Relaxed surfaces of DyUO4 (Fd-3m)

Miller indices refer to the conventional cell with roughly a = 10.7 Å. A slab's termination, or an adsorbate's site, needn't be the most stable one. Unless it was free, the lattice is the bulk crystal's, which may come from another functional.

A (111) slab (8 Dy, 32 O and 8 U atoms, net moment 8 μB), relaxed in r2SCAN with the first 24 atoms held:
48
Lattice="7.5598 0 0 -3.7799 6.547 0 0 0 26.3" pbc="T T F"
O -1.89 3.384 10.718
O -3.684 6.492 10.718
O -0.096 6.492 10.718
O 1.89 3.274 10.796
Dy 0 2.182 11.568
Dy 3.78 2.182 11.568
U -1.89 5.456 11.568
Dy 1.89 5.456 11.568
O 5.67 1.091 12.339
O 1.89 0.981 12.417
O -0.096 4.42 12.417
O 3.875 4.42 12.417
O -1.89 5.456 13.883
O 0.096 2.237 13.961
O 3.684 2.237 13.961
O 1.89 5.346 13.961
U 1.89 1.091 14.654
Dy 5.67 1.091 14.654
U 0 4.365 14.654
U 3.78 4.365 14.654
O -1.89 3.384 15.348
O -3.684 6.492 15.348
O -0.096 6.492 15.348
O 1.89 3.274 15.426
O 5.67 1.091 7.563
O 1.89 0.99 7.734
O -0.088 4.415 7.734
O 3.868 4.415 7.734
U 3.782 0.001 8.458
U 7.557 0.001 8.458
U 5.67 3.271 8.458
Dy 1.89 3.274 8.62
O -0.096 2.127 9.198
O 3.876 2.127 9.198
O 1.89 5.567 9.198
O -1.89 5.456 9.256
O 1.89 1.193 16.831
O 0.088 4.314 16.831
O 3.692 4.314 16.831
O 5.67 1.091 16.982
Dy -1.89 3.309 17.684
Dy -3.749 6.529 17.684
Dy -0.031 6.529 17.684
U 1.89 3.274 17.769
O -1.89 5.456 18.361
O 0.239 2.32 18.538
O 3.541 2.32 18.538
O 1.89 5.18 18.538

A (110) slab (12 Dy, 48 O and 12 U atoms, net moment 12 μB), relaxed in r2SCAN:
72
Lattice="7.5598 0 0 0 10.6912 0 0 0 26.7597" pbc="T T F"
O 3.968 7.055 7.674
O 7.372 7.055 7.674
O 3.79 9.745 7.837
O 7.55 9.745 7.837
U 5.67 8.24 7.888
Dy 1.89 8.261 8.004
O 1.89 1.457 9.268
O 5.67 1.422 9.454
U 0.03 0.29 9.554
U 3.75 0.29 9.554
O 1.89 6.984 9.65
O 5.67 9.605 9.591
O 1.89 4.227 9.745
O 5.67 4.439 9.678
Dy 3.819 5.646 9.689
Dy 7.521 5.646 9.689
O 5.67 7.12 9.681
O 1.89 9.691 9.73
O 0.117 1.597 11.284
O 3.663 1.597 11.284
U 1.89 3.025 11.399
Dy 5.67 2.963 11.357
O 3.911 9.634 11.435
O 7.429 9.634 11.435
U 5.67 8.356 11.54
O 0.053 4.271 11.616
O 3.727 4.271 11.616
O 3.873 6.961 11.584
O 7.467 6.961 11.584
Dy 1.89 8.326 11.575
Dy 3.79 0.349 13.38
Dy 7.55 0.349 13.38
O 5.67 1.684 13.38
O 1.89 1.832 13.38
O 1.89 4.353 13.38
O 5.67 4.499 13.38
U 3.786 5.616 13.38
U 7.554 5.616 13.38
O 1.89 6.858 13.38
O 5.67 7.051 13.38
O 5.67 9.591 13.38
O 1.89 9.698 13.38
O 0.053 4.271 15.144
O 3.727 4.271 15.144
O 3.873 6.961 15.176
O 7.467 6.961 15.176
Dy 1.89 8.326 15.185
U 5.67 8.356 15.22
O 3.911 9.634 15.325
O 7.429 9.634 15.325
U 1.89 3.025 15.36
Dy 5.67 2.963 15.403
O 0.117 1.597 15.476
O 3.663 1.597 15.476
O 1.89 4.227 17.015
O 1.89 9.691 17.03
O 5.67 4.439 17.082
Dy 3.819 5.646 17.07
Dy 7.521 5.646 17.07
O 1.89 6.984 17.11
O 5.67 7.12 17.079
U 0.03 0.29 17.205
U 3.75 0.29 17.205
O 5.67 9.605 17.169
O 5.67 1.422 17.306
O 1.89 1.457 17.492
Dy 1.89 8.261 18.756
U 5.67 8.24 18.872
O 3.79 9.745 18.923
O 7.55 9.745 18.923
O 3.968 7.055 19.085
O 7.372 7.055 19.085

A (331) slab (20 Dy, 80 O and 20 U atoms, net moment 20 μB), relaxed in r2SCAN with the first 56 atoms held:
120
Lattice="7.5598 0 0 3.7799 16.4763 0 0 0 29.5542" pbc="T T F"
O 1.89 4.769 12.033
O 5.67 4.901 12.002
O 3.684 13.029 12.126
O 7.655 13.029 12.126
O 5.67 2.168 12.646
O 1.89 2.299 12.615
O 3.875 10.428 12.739
O 7.464 10.428 12.739
Dy 3.78 0.867 12.953
Dy 7.56 0.867 12.953
U 5.67 9.105 12.953
Dy 9.45 9.105 12.953
O 3.875 7.783 13.167
O 7.464 7.783 13.167
O 9.45 15.911 13.291
O 5.67 16.043 13.26
O 3.684 5.181 13.78
O 7.655 5.181 13.78
O 5.67 13.31 13.904
O 9.45 13.441 13.873
U 1.89 3.902 14.179
Dy 5.67 3.902 14.179
U 3.78 12.14 14.179
U 7.56 12.14 14.179
O 5.67 10.84 14.486
O 9.45 10.971 14.455
O 3.684 2.623 14.579
O 7.655 2.623 14.579
O 1.89 8.238 15.099
O 5.67 8.37 15.068
O 3.875 0.022 15.192
O 7.464 0.022 15.192
Dy 3.78 6.937 15.406
Dy 7.56 6.937 15.406
Dy 5.67 15.176 15.406
U 9.45 15.176 15.406
O 3.684 13.853 15.619
O 7.655 13.853 15.619
O 1.89 5.505 15.743
O 5.67 5.637 15.712
O 3.875 11.251 16.233
O 7.464 11.251 16.233
O 1.89 3.035 16.326
O 5.67 2.904 16.357
U 3.78 1.734 16.632
U 7.56 1.734 16.632
U 5.67 9.972 16.632
Dy 9.45 9.972 16.632
O 5.67 0.434 16.939
O 1.89 0.565 16.908
O 3.875 8.694 17.032
O 7.464 8.694 17.032
O 9.45 14.44 17.521
O 3.684 6.092 17.645
O 7.655 6.092 17.645
O 5.67 14.308 17.552
O 5.67 6.915 7.818
O 1.89 6.51 7.894
Dy 3.78 5.352 8.287
Dy 7.56 5.352 8.287
O 5.67 4.131 8.469
O 1.89 3.757 8.589
O 4.023 9.528 8.878
O 7.316 9.528 8.878
Dy 9.45 8.265 9.322
U 5.67 8.357 9.252
O 3.874 7.06 9.722
O 7.466 7.06 9.722
O 9.45 12.821 10.23
O 3.701 4.497 10.339
O 7.638 4.497 10.339
O 5.67 12.533 10.306
U 1.89 3.049 10.507
Dy 5.67 3.136 10.508
Dy 3.794 11.318 10.547
Dy 7.546 11.318 10.547
O 3.575 1.928 10.637
O 7.765 1.928 10.637
O 9.45 9.999 10.804
O 5.67 9.852 10.907
O 7.804 15.452 11.313
O 11.095 15.452 11.313
O 1.89 7.276 11.449
O 5.67 7.389 11.426
Dy 5.67 14.251 11.74
U 9.45 14.317 11.673
U 3.785 6.109 11.757
U 7.555 6.109 11.757
Dy 5.67 4.831 17.739
Dy 3.786 12.961 17.813
Dy 7.554 12.961 17.813
U 1.89 4.784 17.876
O 3.667 3.515 18.059
O 7.672 3.515 18.059
O 5.67 11.57 18.136
O 9.45 11.678 18.161
O 3.89 0.696 18.747
O 7.45 0.696 18.747
O 9.45 8.938 18.792
O 5.67 9.111 18.799
Dy 5.67 15.895 18.999
U 3.78 7.767 19.117
U 7.56 7.767 19.117
U 9.45 15.991 19.102
O 5.67 6.575 19.404
O 3.662 14.637 19.415
O 7.678 14.637 19.415
O 1.89 6.353 19.516
O 3.885 12.054 19.988
O 7.455 12.054 19.988
Dy 9.45 10.812 20.158
U 5.67 10.761 20.321
O 3.87 9.429 20.613
O 7.469 9.429 20.613
O 5.67 14.942 21.205
O 9.45 15.208 21.258
U 3.767 13.752 21.395
U 7.573 13.752 21.395
O 9.45 12.574 21.746
O 5.67 12.308 21.877

A (211) slab (20 Dy, 80 O and 20 U atoms, net moment 20 μB), relaxed in r2SCAN with the first 60 atoms held:
120
Lattice="7.5598 0 0 0 18.5177 0 0 0 28.514" pbc="T T F"
O 1.89 5.479 11.964
O 1.89 10.108 11.964
O 5.67 0.772 12.075
Dy 1.89 3.086 12.075
U 5.67 3.086 12.075
O 5.67 5.401 12.075
O 5.67 10.03 12.075
U 1.89 12.345 12.075
Dy 5.67 12.345 12.075
O 5.67 14.66 12.075
O 1.89 0.694 12.185
O 1.89 14.582 12.185
O 3.875 2.237 13.111
O 7.464 2.237 13.111
O 3.875 6.866 13.111
O 7.464 6.866 13.111
U 0 0 13.166
U 3.78 0 13.166
Dy 0 9.259 13.166
Dy 3.78 9.259 13.166
O 0.096 11.652 13.221
O 3.684 11.652 13.221
O 0.096 16.281 13.221
O 3.684 16.281 13.221
O 5.67 3.936 14.147
O 5.67 17.824 14.147
O 1.89 3.858 14.257
Dy 1.89 6.173 14.257
U 5.67 6.173 14.257
O 1.89 8.487 14.257
O 1.89 13.117 14.257
U 1.89 15.431 14.257
Dy 5.67 15.431 14.257
O 1.89 17.746 14.257
O 5.67 8.409 14.367
O 5.67 13.039 14.367
O 0.096 0.694 15.293
O 3.684 0.694 15.293
Dy 0 3.086 15.348
Dy 3.78 3.086 15.348
U 0 12.345 15.348
U 3.78 12.345 15.348
O 0.096 14.582 15.293
O 3.684 14.582 15.293
O 3.875 5.479 15.403
O 7.464 5.479 15.403
O 3.875 10.108 15.403
O 7.464 10.108 15.403
O 1.89 11.652 16.329
O 1.89 16.281 16.329
U 1.89 0 16.439
Dy 5.67 0 16.439
O 5.67 2.315 16.439
O 5.67 6.944 16.439
Dy 1.89 9.259 16.439
U 5.67 9.259 16.439
O 5.67 11.574 16.439
O 5.67 16.203 16.439
O 1.89 2.237 16.55
O 1.89 6.866 16.55
O 5.662 3.382 7.788
O 3.966 0.448 8.788
O 7.362 0.447 8.782
Dy 7.345 2.647 8.842
Dy 3.978 2.655 8.848
O 0.067 9.729 8.954
O 1.881 2.264 9.697
O 1.754 6.829 9.725
O 5.668 16.232 9.769
O 5.801 6.854 9.937
U 1.738 9.082 9.875
U 5.666 18.287 9.899
Dy 1.888 18.382 9.933
O 1.891 16.179 9.974
O 5.66 2.11 10.11
Dy 5.872 9.04 10.111
O 3.702 8.495 10.678
O 7.48 3.932 10.837
O 3.848 3.973 10.802
O 3.599 12.867 10.919
U 0.033 6.116 11
U 3.796 6.156 10.959
O 0.187 12.911 10.952
Dy 0.031 15.392 11.016
Dy 3.752 15.402 11.01
O 0.097 8.342 11.105
O 3.855 17.743 11.128
O 7.489 17.752 11.131
O 3.814 13.033 17.289
O 7.51 13.072 17.323
O 3.709 4.003 17.504
U 3.769 6.208 17.547
O 0.043 8.298 17.509
O 3.77 8.359 17.452
Dy 3.816 15.374 17.46
O 0.128 17.977 17.526
O 0.101 3.978 17.572
U 0.015 6.209 17.555
Dy 7.497 15.474 17.682
O 3.679 17.656 17.807
O 5.718 10.098 18.304
Dy 5.656 3.11 18.466
O 1.91 14.685 18.532
O 5.536 0.778 18.618
O 2.031 0.862 18.624
U 1.932 3.193 18.625
O 5.701 5.538 18.568
Dy 1.88 12.638 18.593
U 5.682 12.296 18.672
O 5.629 14.384 18.659
O 1.913 5.502 18.76
O 3.955 12.038 19.578
O 7.402 12.067 19.611
O 7.558 2.169 19.692
O 3.711 2.515 19.699
O 7.351 16.767 19.717
U 7.501 0.113 19.764
U 3.762 0.265 19.771
O 2.193 18.36 20.858
O 5.284 18.441 20.928
